Relaxed surfaces of CdMgAs4 (F222)

Miller indices refer to the conventional cell with roughly a = 11.2 Å, b = 11.2 Å, c = 4.7 Å. A slab's termination, or an adsorbate's site, needn't be the most stable one. Unless it was free, the lattice is the bulk crystal's, which may come from another functional.

A (100) slab (24 As, 6 Cd and 6 Mg atoms), relaxed in r2SCAN+rVV10 with the first 14 atoms held:
36
Lattice="6.0443 0 0 -2.4731 8.5783 0 0 0 31.3155" pbc="T T F"
Cd 0.893 2.145 12.835
Cd 2.678 6.434 12.835
As 1.221 0.119 14.585
As 0.565 4.17 14.585
As 3.007 4.409 14.585
As 2.35 8.459 14.585
Mg 3.915 2.145 15.658
Mg -0.344 6.434 15.658
As 1.668 1.194 16.731
As 0.117 3.095 16.731
As 3.454 5.483 16.731
As 1.903 7.384 16.731
Cd 0 0 18.48
Cd 1.786 4.289 18.48
Cd 3.567 8.574 7.866
As -0.167 2.256 8.94
As 2.253 2.328 8.888
As 1.327 6.249 8.886
As 3.748 6.318 8.945
Mg 0.552 8.577 10.001
Mg -1.234 4.285 10.258
As 5.294 0.974 11.029
As -1.715 7.601 11.033
As 2.557 3.313 11.1
As 1.017 5.265 11.098
As -0.339 2.015 20.219
As 2.128 2.273 20.22
As 1.443 6.278 20.273
As 3.914 6.587 20.272
Mg 3.23 0.087 21.215
Mg 4.602 4.2 21.214
As 0.891 4.994 22.348
As -1.576 7.87 22.348
As 5.32 1.099 22.456
As 2.514 3.187 22.457
Cd 2.682 6.429 23.399

A (100) slab (24 As, 6 Cd and 6 Mg atoms), relaxed in r2SCAN+rVV10:
36
Lattice="4.646 0 0 0 11.1601 0 0 0 31.3155" pbc="T T F"
Cd 0 0 7.784
As 0.696 4.574 8.852
As 3.95 6.587 8.852
As 1.903 1.166 9.015
As 2.743 9.994 9.015
Mg 3.611 3.098 10.083
Mg 1.035 8.062 10.083
As 0.544 1.112 11.072
As 1.67 4.513 11.091
As 2.975 6.647 11.091
As 4.102 10.049 11.072
Cd 2.323 0 12.795
Cd 0 5.58 12.882
As 4.071 1.085 14.535
As 0.575 10.075 14.535
As 2.902 4.502 14.634
As 1.744 6.658 14.634
Mg 1.145 2.79 15.658
Mg 3.5 8.37 15.658
As 2.902 1.078 16.681
As 1.744 10.082 16.681
As 4.071 4.495 16.78
As 0.575 6.665 16.78
Cd 0 0 18.434
Cd 2.323 5.58 18.521
As 1.67 1.067 20.224
As 0.544 4.468 20.244
As 4.102 6.692 20.244
As 2.975 10.093 20.224
Mg 3.611 2.482 21.233
Mg 1.035 8.678 21.233
As 1.903 4.414 22.3
As 2.743 6.747 22.3
As 0.696 1.007 22.463
As 3.95 10.154 22.463
Cd 0 5.58 23.531

A (100) slab (12 As, 3 Cd and 3 Mg atoms), relaxed in r2SCAN+rVV10 with the first 6 atoms held:
18
Lattice="4.646 0 0 -2.323 5.5801 0 0 0 29.5658" pbc="T T F"
Cd 2.323 0 12.835
As 4.066 1.081 14.585
As -1.743 4.499 14.585
Mg 1.161 2.79 15.658
As 2.902 1.081 16.731
As -0.58 4.499 16.731
Cd 0 0 7.212
As 1.796 1.11 8.883
As 0.527 4.47 8.883
Mg -1.161 2.79 10.09
As 0.605 1.069 11.021
As 1.718 4.511 11.021
Cd 0 0 18.52
As 1.722 1.102 20.237
As 0.601 4.478 20.237
Mg -1.161 2.79 21.399
As 0.625 1.016 22.414
As 1.698 4.564 22.414

A (010) slab (24 As, 6 Cd and 6 Mg atoms), relaxed in r2SCAN+rVV10 with the first 14 atoms held:
36
Lattice="6.1045 0 0 -2.5685 8.5928 0 0 0 31.1202" pbc="T T F"
Mg 3.936 2.148 12.77
Mg -0.4 6.445 12.77
As 4.266 0.13 14.479
As 3.607 4.166 14.479
As -0.071 4.426 14.479
As -0.73 8.463 14.479
Cd 0.884 2.148 15.56
Cd 2.652 6.445 15.56
As 4.707 1.202 16.641
As 3.166 3.095 16.641
As 0.37 5.498 16.641
As -1.171 7.391 16.641
Mg 3.052 0 18.35
Mg -1.284 4.296 18.35
Mg -0.372 8.541 8.3
As 5.24 2.358 8.839
As -1.631 6.183 8.785
As 0.832 6.393 8.817
As 2.845 2.269 8.901
Cd 5.969 0.008 9.98
Cd 1.762 4.315 10.281
As 2.265 0.97 11.015
As 1.195 7.613 10.989
As -0.549 3.357 11.057
As 4.066 5.324 11.051
As 2.619 1.997 20.039
As 5.054 2.332 20.076
As -1.631 6.287 20.102
As 0.818 6.594 20.123
Cd 0.087 0.135 20.893
Cd 1.551 4.231 21.191
As 3.906 5.028 22.222
As 2.379 1.047 22.304
As -0.623 3.22 22.32
As 1.417 7.763 22.26
Mg -0.954 7.101 22.832

A (131) slab (20 As, 5 Cd and 5 Mg atoms), relaxed in r2SCAN+rVV10 with the first 9 atoms held:
30
Lattice="6.1045 0 0 2.6519 8.5247 0 0 0 27.0664" pbc="T T F"
As 4.707 5.269 11.439
Cd 5.22 2.029 12.815
As 1.398 3.452 13.013
As 5.15 8.32 13.318
Mg 3.052 5.479 13.518
As 2.723 8.123 13.488
As 2.939 2.021 14.252
Cd 6.104 7.305 15.627
As 5.734 0.204 15.825
As 2.368 1.387 6.986
As 6.061 6.207 7.564
Cd 0.169 0.28 7.714
As 3.659 6.116 7.824
Mg 3.096 3.577 8.157
As 6.418 8.495 8.405
Cd 6.919 5.326 9.918
As 3.17 6.688 10.193
As 4.3 3.028 10.502
Mg 2.268 0.171 10.602
As 1.845 2.82 10.681
As 3.426 5.106 16.132
Mg 1.221 2.254 16.394
As 7.108 4.907 16.387
As 3.879 7.316 17.091
Cd 4.332 4.103 18.467
Mg 7.878 7.716 18.555
As 5.537 1.749 18.731
As 6.664 5.448 18.768
As 1.676 1.844 19.332
As 2.161 4.107 19.974

A (311) slab (20 As, 5 Cd and 5 Mg atoms), relaxed in r2SCAN+rVV10 with the first 9 atoms held:
30
Lattice="6.0443 0 0 -2.6783 8.5592 0 0 0 27.1289" pbc="T T F"
As -0.117 1.173 11.273
Mg -0.549 8.31 11.452
As 2.59 2.967 12.848
As 5.48 0.565 13.594
Cd 2.473 6.448 13.574
As 3.038 0.745 13.752
As 4.141 4.397 14.102
Mg 0.344 2.974 14.281
As 0.805 6.191 15.677
As 3.271 5.182 7.06
As 3.728 2.928 7.679
As -0.039 2.836 8.172
Cd 0.332 0.268 8.326
As -1.146 6.516 8.269
Mg 1.158 5.182 8.6
As 1.625 8.345 10
As -1.557 5.96 10.643
Cd 4.387 3.281 10.724
As 2.051 6.125 10.918
As 3.691 3.77 16.422
Cd 3.261 1.073 16.472
As 1.227 3.961 16.59
As 2.355 7.591 16.951
Mg -1.385 6.228 17.174
As 1.738 0.826 18.668
Cd 2.339 4.423 19.144
Mg 5.229 1.003 19.289
As 1.821 6.99 19.301
As -0.599 7.116 19.521
As 3.11 2.206 20.166
